Relaxed structures: amorphous Hf45Sr36Mg13Al6 oxide

A learned potential made each cell by melting and quenching, and DFT then relaxed it at 0 K.

A cell of the glass, with its volume free (Al2Hf18Mg5O58Sr14), relaxed in r2SCAN+rVV10:
97
Lattice="11.3123 0 0 0 11.3123 0 0 0 11.3123" pbc="T T T"
O 3.578 4.484 0.033
O 0.909 5.923 0.298
Hf 0.568 7.835 0.332
Hf 6.072 8.843 0.322
O 6.755 10.713 0.462
Hf 6.037 1.202 0.96
Mg 3.66 6.167 1.031
O 2.717 7.897 1.041
O 4.113 1.678 1.22
O 7.935 8.252 1.175
O 7.353 2.67 1.33
O 9.227 5.94 1.341
O 2.069 10.914 1.634
O 1.624 2.631 1.721
Mg 3.464 3.566 1.732
O 10.891 8.326 1.941
Sr 6.767 5.149 2.076
O 5.183 8.852 2.134
Sr 0.063 4.514 2.28
Hf 3.264 9.463 2.319
O 4.22 5.221 2.719
O 9.667 1.083 2.8
Hf 2.602 1.277 2.797
Hf 9.158 7.423 2.867
Sr 11.1 10.466 2.851
O 6.444 0.757 2.997
Hf 8.027 1.998 3.248
O 3.611 2.783 3.71
O 7.419 6.964 3.736
O 7.845 3.91 3.751
O 2.117 8.94 3.781
Sr 6.814 9.679 3.798
O 3.776 10.942 3.782
O 10.305 6.253 3.986
O 9.23 9.164 4.084
O 1.331 0.711 4.196
O 1.708 5.056 4.392
O 10.728 3.49 4.53
Hf 3.703 4.649 4.666
Mg 9.265 4.733 4.677
Sr 5.198 1.456 5.049
Sr 10.487 1.17 5.14
Sr 0.988 7.308 5.062
O 8.022 1.32 5.251
Hf 2.228 10.466 5.25
O 0.155 10.065 5.403
O 5.276 3.954 5.705
O 3.961 6.461 5.772
Hf 0.751 4.041 5.88
Sr 6.639 5.958 5.861
Hf 9.593 9.35 6.079
O 7.591 10.051 6.255
O 3.223 0.527 6.426
O 2.679 3.552 6.416
O 8.77 5.061 6.489
O 2.411 8.9 6.573
O 0.35 2.254 6.82
O 10.769 7.921 6.889
O 8.332 7.76 7.106
Hf 7.822 0.709 7.208
O 0.305 5.414 7.224
O 6.059 1.602 7.333
Hf 3.894 7.748 7.3
O 5.07 9.369 7.29
O 9.867 11.02 7.355
Mg 5.045 3.312 7.548
Hf 2.227 1.837 7.574
Hf 9.761 6.253 7.603
Hf 6.897 8.877 7.977
O 5.742 7.04 8.175
O 8.897 2.023 8.339
O 1.325 0.246 8.435
Sr 0.759 9.281 8.382
Hf 10.775 1.327 8.652
O 7.264 10.709 8.759
Sr 4.895 0.132 8.897
O 3.642 2.35 8.854
O 5.481 4.49 9.041
O 2.918 7.381 9.014
O 0.84 2.681 9.298
O 9.316 5.64 9.429
Sr 1.716 4.893 9.609
Al 5.699 6.109 9.726
Sr 7.805 3.478 9.97
O 7.332 8.291 9.968
Mg 4.58 3.243 10.291
O 10.627 0.486 10.403
O 5.97 1.893 10.406
O 10.28 8.111 10.4
Al 3.276 8.344 10.545
O 1.644 9.157 10.534
O 4.428 9.693 10.651
Sr 8.867 10.29 10.651
Sr 1.659 0.899 10.931
O 6.988 5.696 10.896
Hf 8.676 6.863 10.95
O 4.782 7.139 10.936

A cell of the glass, with its volume free (Al2Hf18Mg5O59Sr15), relaxed in r2SCAN+rVV10:
99
Lattice="11.3051 0 0 0 11.3051 0 0 0 11.3051" pbc="T T T"
O 9.738 7.146 0.239
O 1.261 11.046 0.23
O 0.055 5.22 0.354
O 5.16 3.784 0.505
O 6.764 1.227 1.155
Sr 0.523 2.914 1.217
Hf 0.297 7.021 1.326
Hf 8.535 8.557 1.305
O 9.966 1.163 1.43
O 2.886 2.798 1.441
Sr 5.499 6.079 1.423
Hf 11.04 10.7 1.362
Hf 4.74 1.769 1.536
Hf 8.335 2.36 1.599
O 9.162 4.223 1.733
Sr 2.921 9.577 1.959
O 4.638 11.152 2.007
O 7.661 6.961 2.135
O 10.706 8.835 2.093
O 1.782 6.603 2.756
O 4.56 8.033 2.769
Mg 8.786 5.633 2.907
O 10.483 6.48 2.99
O 8.111 9.616 2.951
O 0.788 11.002 3.159
O 7.935 2.36 3.54
O 4.752 2.147 3.618
Sr 3.036 3.884 3.597
Sr 6.682 0.162 3.715
O 0.513 3.804 3.673
O 4.77 5.498 3.811
Hf 0.544 5.663 4.236
Sr 6.698 7.892 4.199
Hf 3.597 7.156 4.258
Sr 10.013 8.628 4.41
O 7.979 5.56 4.594
Sr 10.147 2.27 4.723
O 2.361 8.854 4.733
Sr 6.36 3.827 4.943
Hf 1.509 10.703 4.978
Al 4.249 1.668 5.284
O 2.283 5.829 5.314
O 3.325 0.193 5.417
O 10.701 6.435 5.686
O 4.834 7.665 5.734
O 5.884 1.496 5.931
O 3.482 3.093 5.919
O 9.012 0.538 6.014
O 0.549 0.897 6.025
O 8.412 7.815 6.113
O 0.081 9.666 6.056
O 6.711 10.08 6.156
Hf 8.802 5.703 6.334
O 9.506 3.861 6.378
Mg 3.044 4.722 6.919
Sr 1.195 7.542 6.967
Sr 4.341 9.795 7.032
Hf 7.227 0.668 7.153
O 6.979 5.344 7.206
Mg 5.509 6.628 7.233
Hf 10.506 11.164 7.243
Hf 7.702 8.943 7.526
O 1.335 4.52 7.765
Sr 1.687 2.115 7.87
O 3.857 6.113 8.03
Mg 9.578 3.024 8.106
O 8.68 10.57 8.187
O 7.814 2.178 8.285
O 6.125 8.11 8.415
O 10.639 1.409 8.493
O 2.687 8.588 8.497
O 5.928 0.009 8.618
O 2.855 0.063 8.679
O 4.086 3.099 8.909
O 0.081 9.858 8.86
Mg 4.425 1.173 9.041
O 0.176 6.89 9.06
O 8.643 7.893 9.072
Sr 6.463 3.934 9.378
O 10.11 4.431 9.36
Hf 0.771 4.982 9.563
Hf 3.539 7.154 9.729
Hf 1.983 10.016 9.829
Hf 10.442 8.364 9.915
Al 6.969 7.419 9.975
Sr 8.86 0.732 10.138
O 1.439 3.127 10.268
O 2.663 5.518 10.541
O 7.597 5.812 10.458
O 5.295 6.857 10.465
Hf 3.4 3.444 10.773
O 4.204 1.368 10.933
O 8.393 3.073 10.943
O 3.492 9.086 10.872
Hf 9.246 4.966 11.095
Sr 5.509 10.423 11.078
O 0.894 8.335 11.199
O 7.143 8.711 11.215
O 9.684 9.94 11.282

A cell of the glass, with its volume free (Al2Hf18Mg6O59Sr14), relaxed in r2SCAN+rVV10:
99
Lattice="11.3274 0 0 0 11.3274 0 0 0 11.3274" pbc="T T T"
O 0.393 5.241 0.184
O 3.956 6.229 0.167
O 2.588 0.141 0.5
O 7.265 2.026 0.475
Sr 7.1 10.666 0.462
O 0.89 2.235 0.651
O 2.81 8.576 0.656
Hf 4.919 7.891 1.028
O 11.19 8.06 1.099
O 9.35 0.351 1.154
O 7 7.933 1.292
Hf 10.439 9.973 1.335
O 4.699 2.117 1.533
Hf 2.696 1.824 1.748
O 8.964 3.668 1.707
O 2.56 3.985 1.653
Sr 4.992 4.568 1.707
O 4.836 9.701 1.859
Sr 1.677 6.677 2.057
Hf 2.696 10.009 2.084
Sr 9.27 6.849 2.154
Hf 8.323 1.698 2.3
Sr 11.257 3.841 2.343
O 0.691 10.651 2.305
O 7.036 0.163 2.755
O 4.853 6.774 2.762
O 9.379 9.272 2.901
O 3.44 0.306 3.076
Mg 5.357 1.061 3.093
Sr 6.94 9.238 3.403
O 2.146 8.686 3.488
O 1.716 2.126 3.569
O 6.996 2.663 3.576
O 11.085 6.039 3.582
O 9.866 1.952 3.724
O 7.716 6.687 4.13
Sr 0.01 9.496 4.389
O 5.3 4.511 4.458
Hf 5.859 6.418 4.551
Mg 2.946 0.856 4.913
O 4.71 1.756 4.876
Hf 0.124 1.899 4.857
Sr 2.97 3.827 4.878
Mg 3.02 7.857 4.908
Al 5.987 2.935 5.004
Sr 8.748 4.009 4.993
O 0.324 3.845 5.066
O 4.951 8.248 5.057
O 2.337 6.066 5.255
O 1.073 0.112 5.396
Hf 0.176 5.857 5.571
O 11.193 7.852 6.058
O 7.008 3.055 6.4
O 9.767 5.486 6.533
O 6.285 6.666 6.529
O 2.385 1.855 6.69
Sr 8.611 7.606 6.686
O 10.78 1.828 6.789
O 2.889 8.295 6.836
O 3.787 4.102 7.092
Hf 4.926 8.122 7.132
Mg 2.873 5.747 7.305
Hf 0.922 0.547 7.425
O 0.965 6.017 7.59
O 0.38 9.982 7.698
Sr 6.629 0.535 7.824
Hf 1.049 8.044 7.753
O 5.328 9.876 7.767
O 8.638 10.097 7.876
Sr 6.169 4.702 8.108
Hf 3.134 2.797 8.418
O 4.398 6.61 8.403
Mg 10.415 2.484 8.631
O 5.06 2.402 8.75
O 7.964 6.834 8.825
O 2.32 0.497 8.956
O 10.803 0.64 9.146
Sr 10.257 5.714 9.204
O 10.89 8.07 9.2
Hf 10.081 9.964 9.152
O 0.985 2.799 9.337
O 2.753 4.831 9.431
O 2.249 7.766 9.501
O 9.113 3.518 9.573
Al 3.419 6.461 9.854
Sr 3.912 10.08 9.865
O 5.72 0.311 10.201
Hf 1.09 0.809 10.543
O 5.687 8.336 10.462
Hf 7.614 7.653 10.558
O 3.286 2.484 10.697
O 6.152 4.089 10.734
Hf 5.344 2.146 10.805
O 8.871 9.266 10.755
O 0.268 10.27 10.82
Mg 0.965 8.367 10.863
Hf 1.757 3.97 10.984
Hf 8.114 3.895 11.218
O 8.415 5.911 11.308

A cell of the glass, with its volume free (Al4Hf18Mg5O61Sr14), relaxed in r2SCAN+rVV10:
102
Lattice="11.3253 0 0 0 11.3253 0 0 0 11.3253" pbc="T T T"
Hf 5.5 7.969 0.297
Hf 0.549 4.729 0.419
O 4.916 5.703 0.441
Hf 8.784 3.466 0.485
O 2.454 3.89 0.451
Hf 1.565 8.709 0.463
O 2.151 10.609 0.506
Sr 6.85 0.639 0.94
O 3.637 8.144 0.876
Hf 4.569 3.554 0.988
Sr 1.734 1.498 1.168
O 10.948 3.052 1.216
O 6.704 3.512 1.227
O 8.688 10.038 1.344
O 7.085 7.316 1.44
O 4.452 1.652 1.531
O 5.88 9.66 1.632
O 8.651 2.016 2.068
Sr 2.937 6.237 2.101
O 0.552 5.546 2.223
O 8.93 4.617 2.472
O 1.315 8.572 2.454
Hf 7.563 9.034 2.558
Sr 3.615 10.044 2.575
O 4.046 3.996 2.912
Hf 10.35 2.468 3.111
Mg 7.514 6.255 3.069
O 9.192 7.439 3.081
Sr 10.561 9.747 3.137
O 11.2 0.772 3.221
O 2.584 1.003 3.322
Hf 7.439 3.22 3.252
O 6.277 1.678 3.598
Hf 10.427 5.83 3.563
Hf 4.249 1.856 3.81
O 3.481 7.889 3.938
O 6.647 4.824 4.101
O 8.121 10.072 4.21
O 6.513 7.709 4.286
Mg 1.57 8.13 4.349
O 11.127 3.836 4.374
Mg 4.805 4.659 4.543
O 8.846 2.603 4.678
O 0.306 6.739 4.881
O 4.488 0.139 5.003
Al 4.842 7.662 4.985
O 0.68 9.641 5.229
Sr 1.326 0.658 5.259
O 9.351 5.477 5.299
O 4.116 3.067 5.446
Mg 7.625 8.755 5.545
Sr 7.355 0.683 5.588
O 4.585 6.11 5.774
Hf 10.005 3.624 6.248
O 4.826 8.849 6.279
Sr 2.45 4.845 6.436
Al 4.207 10.483 6.425
Sr 7.086 5.27 6.521
O 0.021 2.097 6.634
O 9.24 8.207 6.575
Hf 10.524 6.629 6.71
Al 1.074 9.41 6.936
O 0.176 4.796 7.043
O 2.539 10.403 7.031
O 7.268 9.916 7.082
O 7.381 2.823 7.17
O 1.101 7.654 7.205
O 9.121 5.261 7.685
Sr 4.933 2.529 7.838
Hf 9.274 9.859 7.813
O 4.953 11.305 7.812
O 8.875 0.514 7.881
O 11.217 10.055 8.066
O 2.577 2.98 8.166
O 5.51 5.074 8.271
Sr 4.582 7.416 8.251
Hf 0.672 2.541 8.514
O 9.985 3.154 8.567
O 2.832 5.845 8.682
Hf 8.208 2.14 8.886
O 10.636 6.721 8.931
Hf 6.49 10.503 8.896
Al 10.216 4.927 9.098
Hf 1.329 6.979 9.203
Sr 2.883 10.922 9.497
O 0.676 4.352 9.649
O 8.409 9.645 9.557
O 6.655 0.976 9.686
Mg 2.872 4.193 9.749
O 2.26 8.627 9.671
O 0.921 1.177 9.866
O 7.709 3.909 10.049
O 6.49 7.024 10.034
O 5.316 9.413 10.046
Hf 6.072 5.045 10.107
O 4.687 3.455 10.264
Sr 10.351 11.07 10.732
O 8.978 1.769 10.81
O 9.896 5.034 10.949
Sr 9.06 7.611 10.982
O 1.356 6.571 11.234
O 11.012 8.901 11.301

A cell of the glass, with its volume free (Al2Hf18Mg5O59Sr15), relaxed in r2SCAN+rVV10:
99
Lattice="11.3251 0 0 0 11.3251 0 0 0 11.3251" pbc="T T T"
O 8.081 9.046 0.121
Hf 9.908 9.835 0.276
O 11.037 6.182 0.481
Sr 5.402 5.572 0.561
O 7.832 4.684 0.657
Sr 2.552 11.102 0.743
O 2.94 8.494 0.798
O 9.089 0.384 1.138
Hf 1.756 6.617 1.188
O 0.248 10.589 1.241
O 1.047 1.809 1.273
Sr 8.843 6.869 1.381
Sr 5.685 1.757 1.736
O 1.51 4.719 1.827
Hf 2.71 3.104 1.855
O 5.933 7.827 1.859
O 4.786 10.372 2.005
Hf 10.727 1.165 2.056
O 4.525 3.853 2.11
O 10.069 3.061 2.18
Al 8.48 3.969 2.236
O 9.725 9.08 2.216
O 3.414 1.249 2.493
O 3.471 6.488 2.45
Hf 4.139 8.36 2.483
O 0.728 7.539 2.581
Sr 7.399 9.85 2.653
O 7.381 2.799 2.882
Hf 0.249 9.353 3.063
O 8.86 5.329 3.295
O 2.238 9.943 3.295
O 11.019 0.194 3.75
Sr 0.003 4.701 3.782
Hf 3.885 11.126 3.76
O 2.271 3.32 4.103
O 5.764 0.577 4.268
Sr 4.12 4.967 4.352
O 4.434 9.119 4.411
Mg 7.296 1.897 4.496
O 8.037 8.972 4.731
O 11.242 8.618 4.956
O 8.886 1.173 5.247
Al 10.625 0.958 5.298
O 3.15 0.592 5.644
O 0.115 2.47 5.625
O 1.999 6.304 5.578
Sr 2.357 8.819 5.778
Hf 2.198 2.518 5.93
Sr 8.141 6.005 5.862
Hf 9.542 9.428 5.901
Mg 5.063 1.292 5.991
O 10.486 5.23 6.006
O 4.145 3.094 6.176
Sr 6.12 9.359 6.161
Mg 11.272 6.986 6.26
O 10.878 10.922 6.338
O 6.731 2.28 6.37
O 5.843 5.239 6.504
O 9.679 7.877 7.041
Hf 8.276 1.146 7.25
O 8.243 10.467 7.227
O 1.507 3.993 7.299
Hf 10.628 3.779 7.355
Hf 2.388 5.841 7.436
O 5.27 11.226 7.416
O 3.79 7.393 7.498
Hf 5.679 3.59 7.64
O 6.827 7.607 7.561
O 10.029 1.835 7.812
O 8.609 4.165 7.751
O 2.162 9.987 7.889
O 0.904 7.02 8.041
Hf 3.376 0.163 8.077
O 1.985 1.599 8.098
Hf 5.424 6.488 8.321
O 3.941 4.816 8.401
Sr 0.132 11.266 8.533
O 4.582 2.161 8.662
O 7.331 1.677 8.944
Sr 8.42 8.618 8.99
Mg 2.999 3.154 9.2
O 10.814 4.691 9.17
O 6.445 4.772 9.278
Mg 5.647 0.789 9.444
Sr 2.844 8.399 9.622
Hf 8.448 4.582 9.769
O 9.028 6.467 9.948
Hf 11.145 6.675 9.864
O 3.961 10.908 9.92
O 9.485 11.043 9.918
O 5.145 7.361 10.075
O 10.894 8.696 10.216
O 1.826 6.379 10.458
O 9.277 2.895 10.614
Hf 8.372 1.157 10.653
O 2.82 3.12 11.145
O 6.534 0.521 11.166
Sr 5.705 9.41 11.204
Sr 0.193 3.74 11.323

A cell of the glass, with its volume free (Al2Hf18Mg5O58Sr14), relaxed in r2SCAN+rVV10:
97
Lattice="11.1609 0 0 0 11.1609 0 0 0 11.1609" pbc="T T T"
O 10.208 0.898 0.106
O 5.596 1.279 0.115
O 1.87 11.018 0.108
Mg 1.406 4.412 0.25
O 7.694 10.386 0.422
Mg 6.256 3.054 0.468
Sr 10.005 6.605 0.601
O 3.169 5.342 0.813
Hf 9.627 10.138 0.769
O 2.167 2.672 0.874
Hf 9.268 2.665 0.883
O 4.848 9.786 1.298
Hf 0.943 1.086 1.442
Hf 6.219 0.1 1.511
O 0.621 5.608 1.682
O 2.349 8.283 1.705
O 9.254 4.509 1.798
O 7.502 2.116 1.949
O 5.015 3.336 1.947
O 9.507 8.51 2
O 10.883 10.87 2.331
O 10.745 2.424 2.392
Hf 2.388 6.392 2.431
Hf 3.199 2.958 2.649
O 2.271 1.177 3.018
Mg 8.234 5.474 3.025
O 7.431 7.211 3.09
Hf 11.011 4.319 3.195
O 5.529 0.722 3.346
O 7.542 10.22 3.326
O 2.009 4.331 3.402
Al 8.428 8.665 3.404
Sr 0.539 8.951 3.38
Hf 6.158 2.762 3.547
O 4.125 6.729 3.586
Sr 4.169 9.396 3.675
O 6.826 4.659 4.038
O 1.305 6.774 4.098
O 9.724 5.47 4.199
Hf 5.928 6.545 4.337
Sr 10.094 0.826 4.512
O 4.356 2.927 4.469
O 9.603 8.828 4.701
O 10.755 3.176 4.913
O 7.335 1.953 5.023
O 2.161 9.741 5.009
Hf 6.782 11.132 5.011
O 6.214 8.346 5.211
Sr 2.966 1.043 5.438
Sr 2.911 5.898 5.774
Sr 10.684 6.835 5.801
O 4.996 10.773 5.787
Sr 8.627 4.003 5.989
O 5.578 5.975 6.206
O 0.638 0.997 6.252
O 8.253 10.991 6.328
Mg 9.175 9.332 6.547
O 2.428 3.626 6.636
Hf 0.534 2.907 6.696
Hf 1.824 9.399 6.896
Sr 4.948 3.537 7.101
O 8.428 7.531 7.054
O 10.851 4.844 7.24
O 1.654 7.383 7.201
Hf 6.473 7.655 7.202
O 11.002 9.468 7.31
O 3.921 8.578 7.414
O 2.684 11.023 7.746
O 9.865 2.483 7.915
O 7.174 3.847 7.91
Hf 4.728 10.514 7.877
O 5.278 1.277 8.039
O 6.466 9.435 8.163
O 3.53 5.896 8.425
Sr 7.659 1.422 8.523
Mg 2.325 4.34 8.574
Al 3.059 7.568 8.625
O 1.116 2.757 8.786
Sr 0.284 0.36 8.889
Sr 10.987 7.475 8.852
O 6.328 6.59 8.994
Hf 10.592 4.025 9.164
Hf 7.429 4.95 9.483
O 1.92 8.7 9.472
O 4.002 3.749 9.569
O 9.269 5.631 9.624
O 0.977 5.334 9.706
O 4.34 10.238 9.867
Sr 3.537 1.483 10.059
O 4.022 7.582 10.345
Hf 4.367 5.54 10.368
O 8.006 3.12 10.474
Sr 6.248 8.706 10.474
O 10.178 8.973 10.52
O 10.795 3.519 11.073
O 6.172 4.988 11.091
Hf 3.032 9.316 11.11
